Relaxed structures from a DFT study of these cases:
- bis(dimethylamino)dimethylsilane adsorbed on AlN(0001), with NH2 on three in four of the top Al atoms and NH3 on the rest
- the reaction N-H* + SiMe2(NMe2)2 → N-SiMe2(NMe2)* + HNMe2 (SiMe2(NMe2)2 = bis(dimethylamino)dimethylsilane) on AlN(0001), with NH2 on three in four of the top Al atoms and NH3 on the rest

They can include metastable forms and reference structures, such as a clean host or a free molecule. Learned potentials proposed many of the starting structures, and made any amorphous part.

A slab (Al48H36N60), relaxed in r2SCAN+rVV10 with the first 57 atoms held:
144
Lattice="10.7517 0 0 -5.3759 9.3113 0 0 0 32.5" pbc="T T F"
H 1.787 0.009 6
H -0.886 1.552 6
H 1.786 3.095 6
H 7.163 3.113 6
H 4.49 4.656 6
H 1.787 6.216 6
H 7.163 6.199 6
H -0.885 7.759 6
H 1.787 9.303 6
N 7.169 0.002 7.022
N 4.48 1.552 7.023
N 9.854 1.552 7.022
N 1.793 3.106 7.022
N 7.169 3.103 7.022
N -0.896 4.656 7.023
N 4.478 4.656 7.022
N -3.583 6.209 7.023
N 1.793 6.206 7.022
N -0.897 7.76 7.023
N 4.48 7.759 7.023
N -3.583 9.31 7.023
Al 3.621 0.063 7.587
Al 0.896 1.552 7.617
Al 6.199 1.552 7.587
Al 3.62 3.04 7.587
Al -1.755 3.167 7.587
Al 0.823 4.656 7.587
Al 6.272 4.656 7.617
Al -1.755 6.144 7.587
Al 3.62 6.271 7.587
Al 0.896 7.76 7.617
Al 6.199 7.759 7.587
Al 3.621 9.248 7.587
N 3.584 0 9.482
N 8.96 0 9.482
N 0.896 1.552 9.482
N 6.272 1.552 9.482
N -1.792 3.104 9.482
N 3.584 3.104 9.482
N 0.896 4.656 9.482
N 6.272 4.656 9.482
N -1.792 6.208 9.482
N 3.584 6.208 9.482
N -4.48 7.759 9.482
N 0.896 7.759 9.482
Al 1.792 0 10.07
Al 7.168 0 10.07
Al -0.896 1.552 10.07
Al 4.48 1.552 10.07
Al 1.792 3.104 10.07
Al 7.168 3.104 10.07
Al -0.896 4.656 10.07
Al 4.48 4.656 10.07
Al -3.584 6.208 10.07
Al 1.792 6.208 10.07
Al -0.896 7.759 10.07
Al 4.48 7.759 10.07
N 1.791 0.007 11.945
N 7.162 6.203 11.945
N -0.889 7.757 11.945
N -0.892 1.549 11.952
N 4.48 1.554 11.958
N 1.787 3.103 11.951
N 7.169 3.108 11.951
N -0.895 4.654 11.957
N 4.483 4.651 11.951
N 1.794 6.212 11.951
N 4.478 7.759 11.957
N 1.788 9.31 11.952
Al 8.953 0.003 12.567
Al 0.896 1.554 12.582
Al 6.278 1.556 12.567
Al 3.576 3.107 12.567
Al 8.96 3.097 12.567
Al 0.903 4.661 12.566
Al 6.271 4.654 12.582
Al -1.798 6.212 12.553
Al 3.586 6.199 12.567
Al -4.474 7.763 12.553
Al 0.898 7.759 12.582
Al -1.792 9.304 12.553
N -1.805 6.212 14.427
N -4.47 7.768 14.427
N -1.789 9.298 14.427
N 0.896 1.554 14.461
N 6.275 1.563 14.451
N -1.783 3.095 14.451
N 3.564 3.099 14.452
N 0.902 4.675 14.452
N 6.271 4.654 14.46
N 3.598 6.193 14.452
N 0.898 7.759 14.461
N 3.572 9.308 14.451
Al 4.474 1.544 14.969
Al -0.9 4.664 14.969
Al 4.489 7.758 14.969
Al 1.802 0.004 15.063
Al 7.155 0.005 15.088
Al 9.858 1.538 15.088
Al 1.768 3.111 15.085
Al 7.179 3.113 15.088
Al 4.486 4.632 15.084
Al 1.81 6.225 15.084
Al 7.159 6.213 15.063
Al -0.897 7.749 15.063
N 1.876 0.099 16.924
N 7.005 0.051 16.932
N 9.889 1.382 16.931
N 4.423 1.463 16.9
N 1.58 3.161 16.928
N 7.296 3.216 16.932
N 4.532 4.441 16.927
N -0.942 4.748 16.9
N 7.038 6.23 16.923
N 1.952 6.359 16.927
N -0.853 7.634 16.924
N 4.583 7.75 16.9
H 1.024 0.561 17.239
H 5.212 0.879 17.207
H 3.519 1.022 17.174
H -1.84 4.354 17.209
H 7.061 5.262 17.24
H -0.875 5.752 17.173
H 5.419 7.188 17.173
H -0.025 8.134 17.242
H 4.694 8.724 17.211
H 4.52 2.412 17.272
H -0.166 4.191 17.269
H 3.713 7.358 17.27
H 7.181 0.909 17.432
H 9.054 1.097 17.42
H 7.953 2.632 17.425
H 1.791 4.024 17.407
H 3.677 4.178 17.395
H 2.604 5.741 17.39
H -2.929 6.659 17.399
H -1.616 8.101 17.399
H -3.519 8.516 17.399
H -0.358 2.077 17.465
H 1.88 2.383 17.5
H 6.44 3.313 17.461
H 5.042 5.093 17.508
H 1.13 6.467 17.506
H 1.97 8.567 17.458

A slab (Al48C4H47N61Si), relaxed in r2SCAN+rVV10 with the first 57 atoms held:
161
Lattice="10.7517 0 0 -5.3759 9.3113 0 0 0 32.5" pbc="T T F"
H 1.787 0.009 6
H -0.886 1.552 6
H 1.786 3.095 6
H 7.163 3.113 6
H 4.49 4.656 6
H 1.787 6.216 6
H 7.163 6.199 6
H -0.885 7.759 6
H 1.787 9.303 6
N 7.169 0.002 7.022
N 4.48 1.552 7.023
N 9.854 1.552 7.022
N 1.793 3.106 7.022
N 7.169 3.103 7.022
N -0.896 4.656 7.023
N 4.478 4.656 7.022
N -3.583 6.209 7.023
N 1.793 6.206 7.022
N -0.897 7.76 7.023
N 4.48 7.759 7.023
N -3.583 9.31 7.023
Al 3.621 0.063 7.587
Al 0.896 1.552 7.617
Al 6.199 1.552 7.587
Al 3.62 3.04 7.587
Al -1.755 3.167 7.587
Al 0.823 4.656 7.587
Al 6.272 4.656 7.617
Al -1.755 6.144 7.587
Al 3.62 6.271 7.587
Al 0.896 7.76 7.617
Al 6.199 7.759 7.587
Al 3.621 9.248 7.587
N 3.584 0 9.482
N 8.96 0 9.482
N 0.896 1.552 9.482
N 6.272 1.552 9.482
N -1.792 3.104 9.482
N 3.584 3.104 9.482
N 0.896 4.656 9.482
N 6.272 4.656 9.482
N -1.792 6.208 9.482
N 3.584 6.208 9.482
N -4.48 7.759 9.482
N 0.896 7.759 9.482
Al 1.792 0 10.07
Al 7.168 0 10.07
Al -0.896 1.552 10.07
Al 4.48 1.552 10.07
Al 1.792 3.104 10.07
Al 7.168 3.104 10.07
Al -0.896 4.656 10.07
Al 4.48 4.656 10.07
Al -3.584 6.208 10.07
Al 1.792 6.208 10.07
Al -0.896 7.759 10.07
Al 4.48 7.759 10.07
N 1.79 0.006 11.94
N -0.896 1.553 11.949
N 7.165 6.2 11.947
N -0.886 7.755 11.949
N 4.48 1.556 11.951
N 1.784 3.109 11.955
N 7.168 3.109 11.951
N -0.894 4.652 11.955
N 4.482 4.657 11.956
N 1.793 6.209 11.954
N 4.479 7.756 11.961
N 1.789 9.308 11.951
Al -1.793 9.307 12.543
Al 8.958 0.006 12.56
Al 0.893 1.553 12.571
Al 6.277 1.557 12.56
Al 3.577 3.108 12.561
Al 8.958 3.104 12.581
Al 0.891 4.665 12.583
Al 6.272 4.652 12.587
Al -1.793 6.201 12.561
Al 3.58 6.201 12.57
Al -4.468 7.76 12.551
Al 0.902 7.756 12.577
N 0.894 1.553 14.441
N 6.272 1.555 14.441
N 3.574 3.101 14.442
N -1.799 6.206 14.429
N -4.463 7.765 14.425
N -1.789 9.305 14.411
N 3.581 9.309 14.441
N 8.958 3.096 14.462
N 6.267 4.65 14.468
N 0.896 4.69 14.476
N 3.582 6.204 14.476
N 0.913 7.749 14.465
Al 4.477 1.544 14.966
Al -0.907 7.75 15.029
Al 4.497 7.766 14.962
Al 1.804 0.011 15.057
Al 7.164 0.007 15.057
Al -0.889 1.548 15.08
Al 1.78 3.107 15.056
Al 7.174 3.101 15.108
Al 4.485 4.634 15.088
Al -0.915 4.657 15.089
Al -3.579 6.206 15.06
Al 1.808 6.222 15.081
N 7.025 0.044 16.906
N 1.902 0.129 16.914
N 9.875 1.376 16.931
N 4.366 1.53 16.899
N 7.108 3.084 16.948
N 1.712 3.296 16.882
N 4.463 4.501 16.933
N -0.932 4.573 16.943
N 7.047 6.236 16.925
N -0.754 7.698 16.863
N 4.675 7.797 16.872
H 3.469 1.033 17.139
H 1.581 5.111 17.108
N 1.625 6.163 17.136
H 0.635 6.53 17.096
H 5.558 7.264 17.082
H -0.017 8.36 17.125
H 4.802 8.789 17.143
H 4.386 2.504 17.231
H 0.752 3.515 17.169
H -1.833 4.197 17.219
H 7.024 5.263 17.23
H 1.086 0.633 17.258
H 5.158 1.025 17.294
H 7.119 0.993 17.261
H 8.965 1.119 17.29
H 3.521 4.405 17.3
H -0.913 5.505 17.345
H -0.589 2.205 17.439
H 6.269 3.384 17.428
H -2.868 6.594 17.369
H -3.472 8.56 17.415
H 2.056 2.572 17.498
H 4.967 5.197 17.466
H 3.941 7.408 17.464
H -1.54 7.911 17.461
H 2.221 8.74 17.468
H 7.822 2.812 17.603
Si 1.899 6.346 18.936
H 0.321 8.275 19.313
H 2.746 4.004 19.355
H 5.435 6.911 19.377
N 3.335 7.173 19.422
H 4.191 9.107 19.386
H 0.997 4.128 19.471
H -0.473 6.715 19.487
H 4.503 5.424 19.567
H 2.434 9.074 19.596
C 1.933 4.645 19.692
C 0.455 7.258 19.678
C 4.541 6.476 19.842
C 3.36 8.562 19.854
H 2.016 4.765 20.776
H 0.613 7.297 20.76
H 4.667 6.54 20.931
H 3.491 8.629 20.942

A slab (Al48C6H54N62Si), relaxed in r2SCAN+rVV10 with the first 57 atoms held:
171
Lattice="10.7517 0 0 -5.3759 9.3113 0 0 0 32.5" pbc="T T F"
H 1.787 0.009 6
H -0.886 1.552 6
H 1.786 3.095 6
H 7.163 3.113 6
H 4.49 4.656 6
H 1.787 6.216 6
H 7.163 6.199 6
H -0.885 7.759 6
H 1.787 9.303 6
N 7.169 0.002 7.022
N 4.48 1.552 7.023
N 9.854 1.552 7.022
N 1.793 3.106 7.022
N 7.169 3.103 7.022
N -0.896 4.656 7.023
N 4.478 4.656 7.022
N -3.583 6.209 7.023
N 1.793 6.206 7.022
N -0.897 7.76 7.023
N 4.48 7.759 7.023
N -3.583 9.31 7.023
Al 3.621 0.063 7.587
Al 0.896 1.552 7.617
Al 6.199 1.552 7.587
Al 3.62 3.041 7.587
Al -1.755 3.167 7.587
Al 0.823 4.656 7.587
Al 6.272 4.656 7.617
Al -1.755 6.144 7.587
Al 3.62 6.271 7.587
Al 0.896 7.76 7.617
Al 6.199 7.759 7.587
Al 3.621 9.248 7.587
N 3.584 0 9.482
N 8.96 0 9.482
N 0.896 1.552 9.482
N 6.272 1.552 9.482
N -1.792 3.104 9.482
N 3.584 3.104 9.482
N 0.896 4.656 9.482
N 6.272 4.656 9.482
N -1.792 6.207 9.482
N 3.584 6.207 9.482
N -4.48 7.759 9.482
N 0.896 7.759 9.482
Al 1.792 0 10.07
Al 7.168 0 10.07
Al -0.896 1.552 10.07
Al 4.48 1.552 10.07
Al 1.792 3.104 10.07
Al 7.168 3.104 10.07
Al -0.896 4.656 10.07
Al 4.48 4.656 10.07
Al -3.584 6.207 10.07
Al 1.792 6.207 10.07
Al -0.896 7.759 10.07
Al 4.48 7.759 10.07
N 1.791 0.006 11.946
N 7.168 3.11 11.95
N 7.162 6.203 11.947
N -0.889 7.756 11.946
N 1.787 9.309 11.95
N -0.891 1.549 11.95
N 4.48 1.554 11.958
N 1.787 3.103 11.951
N -0.894 4.655 11.958
N 4.484 4.652 11.953
N 1.794 6.212 11.953
N 4.479 7.758 11.957
Al 8.953 0.002 12.561
Al 0.897 1.553 12.582
Al 6.28 1.556 12.563
Al 3.577 3.108 12.567
Al 8.959 3.097 12.563
Al 0.902 4.66 12.568
Al 6.271 4.655 12.586
Al -1.798 6.212 12.555
Al 3.585 6.2 12.569
Al -4.473 7.762 12.556
Al 0.898 7.759 12.585
Al -1.792 9.303 12.553
N 6.279 1.564 14.444
N -1.785 3.095 14.443
N -1.805 6.211 14.431
N -4.471 7.769 14.433
N -1.788 9.297 14.427
N 3.572 9.307 14.44
N 0.898 1.554 14.461
N 3.566 3.1 14.453
N 0.901 4.672 14.455
N 6.271 4.654 14.467
N 3.596 6.195 14.456
N 0.899 7.76 14.465
Al 4.479 1.543 14.959
Al -0.902 4.661 14.968
Al 4.486 7.762 14.971
Al 1.803 0.006 15.067
Al 7.159 0.011 15.086
Al 9.854 1.535 15.075
Al 1.771 3.109 15.086
Al 7.183 3.109 15.092
Al 4.485 4.634 15.088
Al 1.808 6.223 15.088
Al 7.158 6.214 15.071
Al -0.896 7.748 15.066
N 7.021 0.026 16.93
N 1.896 0.094 16.931
N 9.931 1.408 16.913
N 4.461 1.465 16.888
N 1.602 3.162 16.935
N 7.264 3.231 16.936
N 4.526 4.458 16.933
N -0.957 4.727 16.899
N 7.042 6.24 16.934
N 1.938 6.343 16.935
N -0.856 7.633 16.928
N 4.566 7.788 16.903
H 5.286 0.905 17.165
H 3.577 1.002 17.183
H -1.854 4.31 17.193
H -0.907 5.728 17.184
H 5.402 7.244 17.196
H -0.025 8.128 17.248
H 4.655 8.778 17.182
H 1.053 0.564 17.258
H -0.195 2.098 17.318
H 4.54 2.419 17.251
H -0.179 4.183 17.278
H 7.066 5.272 17.255
H 3.702 7.394 17.283
H 6.365 3.409 17.372
H 1.793 4.045 17.388
H 3.678 4.184 17.409
H 2.611 5.749 17.398
H -2.912 6.663 17.394
H -1.616 8.116 17.394
H -3.52 8.502 17.389
H 1.924 8.464 17.365
H 7.337 0.786 17.513
H 9.122 1.312 17.507
H 1.96 2.411 17.511
H 7.784 2.598 17.525
H 5.03 5.119 17.509
H 1.11 6.421 17.511
H -0.714 2.814 19.231
H 5.403 0.077 19.328
H 5.381 2.34 19.314
H 10.152 0.446 19.434
H 0.98 7.932 19.615
H -2.113 3.704 19.839
H 6.274 3.726 19.92
N 8.5 1.607 20.014
C -1.471 2.839 20.022
C 0.339 8.686 20.099
H 3.413 8.838 20.092
C 9.366 0.447 20.197
C 5.818 2.777 20.213
H -0.555 8.166 20.467
H 5.003 2.996 20.907
Si 7.054 1.635 21.014
H -0.94 3 20.975
N 6.394 0.056 21.182
H 9.864 0.43 21.182
H 2.111 7.68 21.863
C 1.417 8.453 22.23
H 0.542 7.933 22.641
C 7.487 2.281 22.717
H 7.722 3.347 22.658
H 1.906 8.981 23.048
H 8.358 1.785 23.15
H 6.653 2.167 23.413
